Relaxed crystal structures

AgIn(SO4)2 (C2/m), relaxed in HSE06:
{"group": "C2/m", "cell": {"a": 8.4, "b": 5.336, "c": 7.766, "beta": 93.74}, "sites": [["Ag", "2a", 0, 0, 0], ["In", "2c", 0, 0, 0.5], ["S", "4i", 0.3433, 0, 0.2861], ["O", "4i", 0.241, 0, 0.4332], ["O", "4i", 0.2563, 0, 0.1201], ["O", "8j", 0.0521, 0.2747, 0.6985]]}

Ag5Au2In5(SO4)12 (P2/m), relaxed in HSE06:
{"group": "P2/m", "cell": {"a": 8.617, "b": 15.85, "c": 8.064, "beta": 98.62}, "sites": [["Au", "1a", 0, 0, 0], ["Ag", "2i", 0, 0.3558, 0], ["Ag", "2j", 0.5, 0.1739, 0], ["Ag", "1e", 0.5, 0.5, 0], ["In", "1c", 0, 0, 0.5], ["In", "2k", 0, 0.3414, 0.5], ["In", "2l", 0.5, 0.1663, 0.5], ["Au", "1h", 0.5, 0.5, 0.5], ["S", "2m", 0.323, 0, 0.2873], ["S", "4o", 0.3348, 0.3381, 0.3016], ["S", "4o", 0.8275, 0.1695, 0.2982], ["S", "2n", 0.8563, 0.5, 0.2782], ["O", "2m", 0.2262, 0, 0.4216], ["O", "4o", 0.2402, 0.3381, 0.4371], ["O", "4o", 0.7288, 0.1676, 0.4325], ["O", "2n", 0.7773, 0.5, 0.4229], ["O", "2m", 0.2329, 0, 0.119], ["O", "4o", 0.2481, 0.3403, 0.1347], ["O", "4o", 0.7379, 0.1697, 0.1317], ["O", "2n", 0.7575, 0.5, 0.1156], ["O", "4o", 0.0692, 0.0944, 0.6833], ["O", "4o", 0.0387, 0.4234, 0.7129], ["O", "4o", 0.0718, 0.2456, 0.6816], ["O", "4o", 0.5599, 0.2638, 0.6825], ["O", "4o", 0.5592, 0.4157, 0.6838], ["O", "4o", 0.5746, 0.0757, 0.6951]]}

Tl2Ag5In5(SO4)12 (P2/m), relaxed in HSE06:
{"group": "P2/m", "cell": {"a": 8.446, "b": 16.016, "c": 7.893, "beta": 92.72}, "sites": [["Tl", "1a", 0, 0, 0], ["Ag", "2i", 0, 0.3346, 0], ["Ag", "2j", 0.5, 0.1462, 0], ["Ag", "1e", 0.5, 0.5, 0], ["In", "1c", 0, 0, 0.5], ["In", "2k", 0, 0.3347, 0.5], ["In", "2l", 0.5, 0.1705, 0.5], ["Tl", "1h", 0.5, 0.5, 0.5], ["S", "2m", 0.3631, 0, 0.2821], ["S", "4o", 0.3409, 0.3327, 0.2831], ["S", "4o", 0.8426, 0.1678, 0.2946], ["S", "2n", 0.8478, 0.5, 0.288], ["O", "2m", 0.2366, 0, 0.4037], ["O", "4o", 0.2405, 0.335, 0.4311], ["O", "4o", 0.7416, 0.1687, 0.4416], ["O", "2n", 0.7499, 0.5, 0.4383], ["O", "2m", 0.307, 0, 0.1064], ["O", "4o", 0.2525, 0.3302, 0.1225], ["O", "4o", 0.7564, 0.1662, 0.1329], ["O", "2n", 0.7584, 0.5, 0.1283], ["O", "4o", 0.0539, 0.0925, 0.6886], ["O", "4o", 0.0484, 0.4248, 0.6994], ["O", "4o", 0.053, 0.2426, 0.6944], ["O", "4o", 0.5547, 0.258, 0.6998], ["O", "4o", 0.5552, 0.4081, 0.7099], ["O", "4o", 0.5359, 0.0752, 0.6881]]}

Ag5Au2In5(SO4)12 (P-1), relaxed in HSE06:
{"group": "P-1", "cell": {"a": 8.512, "b": 15.933, "c": 8.288, "alpha": 93.35, "beta": 98.45, "gamma": 92.06}, "sites": [["Au", "1a", 0, 0, 0], ["Ag", "2i", 0.0348, 0.2997, 0.0427], ["Ag", "2i", 0.51, 0.1788, 0.0157], ["Ag", "1e", 0.5, 0.5, 0], ["In", "1b", 0, 0, 0.5], ["In", "2i", 0.0099, 0.3339, 0.5439], ["In", "2i", 0.5181, 0.1655, 0.5363], ["Au", "1h", 0.5, 0.5, 0.5], ["S", "2i", 0.3243, 0.0085, 0.295], ["S", "2i", 0.349, 0.3286, 0.3388], ["S", "2i", 0.3006, 0.6737, 0.23], ["S", "2i", 0.8364, 0.1632, 0.3216], ["S", "2i", 0.8185, 0.8289, 0.2766], ["S", "2i", 0.8056, 0.4794, 0.3201], ["O", "2i", 0.227, 0.0054, 0.4267], ["O", "2i", 0.2386, 0.3353, 0.4566], ["O", "2i", 0.2088, 0.6678, 0.3691], ["O", "2i", 0.7413, 0.1626, 0.4559], ["O", "2i", 0.7144, 0.8281, 0.4034], ["O", "2i", 0.7254, 0.4854, 0.472], ["O", "2i", 0.2314, 0, 0.1316], ["O", "2i", 0.2772, 0.2975, 0.1759], ["O", "2i", 0.1959, 0.6686, 0.0744], ["O", "2i", 0.7453, 0.1737, 0.1636], ["O", "2i", 0.7348, 0.8421, 0.1158], ["O", "2i", 0.6967, 0.4519, 0.1764], ["O", "2i", 0.0553, 0.1046, 0.6757], ["O", "2i", 0.0809, 0.9168, 0.6842], ["O", "2i", 0.1186, 0.438, 0.7005], ["O", "2i", 0.0692, 0.581, 0.6424], ["O", "2i", 0.1041, 0.2533, 0.7298], ["O", "2i", 0.0409, 0.7669, 0.6396], ["O", "2i", 0.6164, 0.24, 0.7496], ["O", "2i", 0.5182, 0.723, 0.6007], ["O", "2i", 0.5827, 0.3902, 0.7634], ["O", "2i", 0.583, 0.5838, 0.6826], ["O", "2i", 0.5626, 0.0598, 0.6882], ["O", "2i", 0.5829, 0.9099, 0.6847]]}

Ag5Hg2In5(SO4)12 (P2/m), relaxed in HSE06:
{"group": "P2/m", "cell": {"a": 8.429, "b": 16.111, "c": 7.72, "beta": 94.74}, "sites": [["Hg", "1a", 0, 0, 0], ["Ag", "2i", 0, 0.3577, 0], ["Ag", "2j", 0.5, 0.2001, 0], ["Ag", "1e", 0.5, 0.5, 0], ["In", "1c", 0, 0, 0.5], ["In", "2k", 0, 0.3337, 0.5], ["In", "2l", 0.5, 0.166, 0.5], ["Hg", "1h", 0.5, 0.5, 0.5], ["S", "2m", 0.3338, 0, 0.2823], ["S", "4o", 0.3362, 0.3277, 0.2791], ["S", "4o", 0.8392, 0.1639, 0.2837], ["S", "2n", 0.8534, 0.5, 0.2852], ["O", "2m", 0.234, 0, 0.4285], ["O", "4o", 0.2402, 0.3278, 0.4312], ["O", "4o", 0.7383, 0.1582, 0.4304], ["O", "2n", 0.7579, 0.5, 0.4334], ["O", "2m", 0.2387, 0, 0.112], ["O", "4o", 0.2422, 0.3155, 0.1158], ["O", "4o", 0.7516, 0.162, 0.1159], ["O", "2n", 0.7659, 0.5, 0.116], ["O", "4o", 0.0519, 0.0894, 0.7045], ["O", "4o", 0.0406, 0.4249, 0.7022], ["O", "4o", 0.0607, 0.2388, 0.6945], ["O", "4o", 0.5507, 0.2552, 0.6978], ["O", "4o", 0.5687, 0.4036, 0.7235], ["O", "4o", 0.5652, 0.0746, 0.7069]]}

Ag5In5Sn2(SO4)12 (P2/m), relaxed in HSE06:
{"group": "P2/m", "cell": {"a": 8.426, "b": 16.071, "c": 7.716, "beta": 91.32}, "sites": [["Sn", "1a", 0, 0, 0], ["Ag", "2i", 0, 0.3502, 0], ["Ag", "2j", 0.5, 0.185, 0], ["Ag", "1e", 0.5, 0.5, 0], ["In", "1c", 0, 0, 0.5], ["In", "2k", 0, 0.3347, 0.5], ["In", "2l", 0.5, 0.1675, 0.5], ["Sn", "1h", 0.5, 0.5, 0.5], ["S", "2m", 0.3502, 0, 0.2886], ["S", "4o", 0.3397, 0.3249, 0.2707], ["S", "4o", 0.8491, 0.1645, 0.283], ["S", "2n", 0.8714, 0.5, 0.2812], ["O", "2m", 0.2424, 0, 0.4362], ["O", "4o", 0.2439, 0.3282, 0.4299], ["O", "4o", 0.7431, 0.16, 0.4313], ["O", "2n", 0.7714, 0.5, 0.4324], ["O", "2m", 0.264, 0, 0.1229], ["O", "4o", 0.2459, 0.3096, 0.1152], ["O", "4o", 0.769, 0.161, 0.1165], ["O", "2n", 0.7881, 0.5, 0.1157], ["O", "4o", 0.042, 0.0893, 0.7054], ["O", "4o", 0.0238, 0.4242, 0.7072], ["O", "4o", 0.0512, 0.2395, 0.6979], ["O", "4o", 0.5464, 0.253, 0.7046], ["O", "4o", 0.5657, 0.4011, 0.7418], ["O", "4o", 0.5479, 0.0747, 0.6993]]}

Ag4In4(TeO4)(SO4)7 (Cm), relaxed in HSE06:
{"group": "Cm", "cell": {"a": 16.942, "b": 10.829, "c": 7.806, "beta": 93.98}, "sites": [["Ag", "2a", -0.0225, 0, 0.0113], ["Ag", "2a", 0.495, 0, -0.005], ["Ag", "4b", 0.2498, 0.2686, 0.0056], ["In", "2a", -0.0036, 0, 0.5233], ["In", "2a", 0.4963, 0, 0.5024], ["In", "4b", 0.2461, 0.2527, 0.4994], ["Te", "2a", 0.1638, 0, 0.2637], ["S", "2a", 0.6655, 0, 0.289], ["S", "4b", 0.4195, 0.2545, 0.2986], ["S", "2a", 0.8193, 0, 0.7218], ["S", "2a", 0.3243, 0, 0.7066], ["S", "4b", 0.5772, 0.2465, 0.7163], ["O", "2a", 0.1134, 0, 0.4591], ["O", "2a", 0.6154, 0, 0.4359], ["O", "4b", 0.3674, 0.2552, 0.4423], ["O", "2a", 0.8776, 0, 0.5911], ["O", "2a", 0.3764, 0, 0.5626], ["O", "4b", 0.6261, 0.2495, 0.5667], ["O", "2a", 0.1073, 0, 0.0625], ["O", "2a", 0.6211, 0, 0.1246], ["O", "4b", 0.3779, 0.2605, 0.1312], ["O", "2a", 0.8539, 0, 0.8965], ["O", "2a", 0.3669, 0, 0.8733], ["O", "4b", 0.6232, 0.2418, 0.8784], ["O", "4b", 0.0249, 0.143, 0.7096], ["O", "4b", 0.5249, 0.1356, 0.6993], ["O", "4b", 0.2686, 0.3888, 0.6965], ["O", "4b", 0.2726, 0.111, 0.6889], ["O", "4b", 0.9732, 0.1367, 0.3216], ["O", "4b", 0.4687, 0.1405, 0.3105], ["O", "4b", 0.2276, 0.1348, 0.2814], ["O", "4b", 0.7178, 0.1103, 0.3036]]}

Ag5Pd2In5(SO4)12 (P2/m), relaxed in HSE06:
{"group": "P2/m", "cell": {"a": 7.401, "b": 16.037, "c": 8.355, "beta": 91.63}, "sites": [["Ag", "1a", 0, 0, 0], ["Ag", "2i", 0, 0.3117, 0], ["Ag", "2k", 0, 0.1502, 0.5], ["Pd", "1d", 0.5, 0, 0], ["Pd", "1f", 0, 0.5, 0.5], ["In", "1h", 0.5, 0.5, 0.5], ["In", "2j", 0.5, 0.3346, 0], ["In", "2l", 0.5, 0.1669, 0.5], ["S", "2m", 0.2832, 0, 0.3536], ["S", "2n", 0.275, 0.5, 0.8412], ["S", "4o", 0.2651, 0.3368, 0.3521], ["S", "4o", 0.2807, 0.1692, 0.8481], ["O", "2m", 0.1103, 0, 0.27], ["O", "2m", 0.4411, 0, 0.2541], ["O", "2n", 0.1049, 0.5, 0.7495], ["O", "2n", 0.4344, 0.5, 0.7394], ["O", "4o", 0.0919, 0.3325, 0.2716], ["O", "4o", 0.1113, 0.1748, 0.7595], ["O", "4o", 0.2679, 0.4158, 0.4545], ["O", "4o", 0.2866, 0.4251, 0.9443], ["O", "4o", 0.2879, 0.0947, 0.9492], ["O", "4o", 0.2932, 0.0753, 0.4613], ["O", "4o", 0.2959, 0.2447, 0.9564], ["O", "4o", 0.2967, 0.2655, 0.461], ["O", "4o", 0.4189, 0.3436, 0.2449], ["O", "4o", 0.4405, 0.1724, 0.7454]]}

Ag5Hg2In5(SO4)12 (P2/m), relaxed in HSE06:
{"group": "P2/m", "cell": {"a": 8.365, "b": 16.006, "c": 7.617, "beta": 91.52}, "sites": [["Hg", "1a", 0, 0, 0], ["Ag", "2i", 0, 0.3359, 0], ["Ag", "2j", 0.5, 0.1753, 0], ["Ag", "1e", 0.5, 0.5, 0], ["Hg", "1c", 0, 0, 0.5], ["In", "2k", 0, 0.3322, 0.5], ["In", "2l", 0.5, 0.165, 0.5], ["In", "1h", 0.5, 0.5, 0.5], ["S", "2m", 0.3497, 0, 0.2834], ["S", "4o", 0.3484, 0.3332, 0.2874], ["S", "4o", 0.8466, 0.1697, 0.2621], ["S", "2n", 0.8498, 0.5, 0.2837], ["O", "2m", 0.2517, 0, 0.4393], ["O", "4o", 0.2452, 0.333, 0.4416], ["O", "4o", 0.7437, 0.1624, 0.4161], ["O", "2n", 0.745, 0.5, 0.4363], ["O", "2m", 0.2595, 0, 0.1172], ["O", "4o", 0.2624, 0.3347, 0.1219], ["O", "4o", 0.7591, 0.1832, 0.099], ["O", "2n", 0.7644, 0.5, 0.1171], ["O", "4o", 0.0556, 0.0923, 0.7502], ["O", "4o", 0.0454, 0.4248, 0.7025], ["O", "4o", 0.0413, 0.2409, 0.7043], ["O", "4o", 0.5489, 0.2571, 0.6997], ["O", "4o", 0.5444, 0.4074, 0.6992], ["O", "4o", 0.5461, 0.0754, 0.7087]]}

Ag5Hg2In5(SO4)12 (P2), relaxed in HSE06:
{"group": "P2", "cell": {"a": 8.432, "b": 16.081, "c": 7.718, "beta": 94.2}, "sites": [["Hg", "1a", 0, -0.0006, 0], ["Ag", "1a", 0, 0.3271, 0], ["Ag", "1a", 0, 0.6458, 0], ["Ag", "1c", 0.5, 0.1835, 0], ["Ag", "1c", 0.5, 0.4854, 0], ["Ag", "1c", 0.5, 0.8125, 0], ["In", "1b", 0, 0.0021, 0.5], ["In", "1b", 0, 0.3315, 0.5], ["In", "1b", 0, 0.6668, 0.5], ["Hg", "1d", 0.5, 0.1684, 0.5], ["In", "1d", 0.5, 0.5013, 0.5], ["In", "1d", 0.5, 0.8343, 0.5], ["S", "2e", 0.3326, -0.0041, 0.2724], ["S", "2e", 0.3394, 0.3375, 0.2771], ["S", "2e", 0.3413, 0.6679, 0.2869], ["S", "2e", 0.8527, 0.1648, 0.2783], ["S", "2e", 0.8422, 0.5005, 0.2882], ["S", "2e", 0.8409, 0.834, 0.2856], ["O", "2e", 0.2348, -0.0016, 0.4222], ["O", "2e", 0.2405, 0.3333, 0.4274], ["O", "2e", 0.2405, 0.6694, 0.435], ["O", "2e", 0.7544, 0.1607, 0.4254], ["O", "2e", 0.7411, 0.5029, 0.4357], ["O", "2e", 0.7388, 0.8359, 0.4325], ["O", "2e", 0.2345, -0.0149, 0.1056], ["O", "2e", 0.2481, 0.347, 0.1124], ["O", "2e", 0.2529, 0.6698, 0.12], ["O", "2e", 0.7685, 0.1656, 0.1088], ["O", "2e", 0.755, 0.5033, 0.1208], ["O", "2e", 0.7544, 0.8328, 0.1179], ["O", "2e", 0.0409, 0.0887, 0.712], ["O", "2e", 0.057, 0.9103, 0.7016], ["O", "2e", 0.0585, 0.4242, 0.6963], ["O", "2e", 0.0421, 0.2393, 0.7016], ["O", "2e", 0.053, 0.7606, 0.6946], ["O", "2e", 0.0485, 0.5739, 0.6965], ["O", "2e", 0.5601, 0.2626, 0.7247], ["O", "2e", 0.5724, 0.0709, 0.7354], ["O", "2e", 0.5566, 0.5928, 0.6984], ["O", "2e", 0.5532, 0.4114, 0.6983], ["O", "2e", 0.5627, 0.9218, 0.7082], ["O", "2e", 0.5518, 0.742, 0.6976]]}
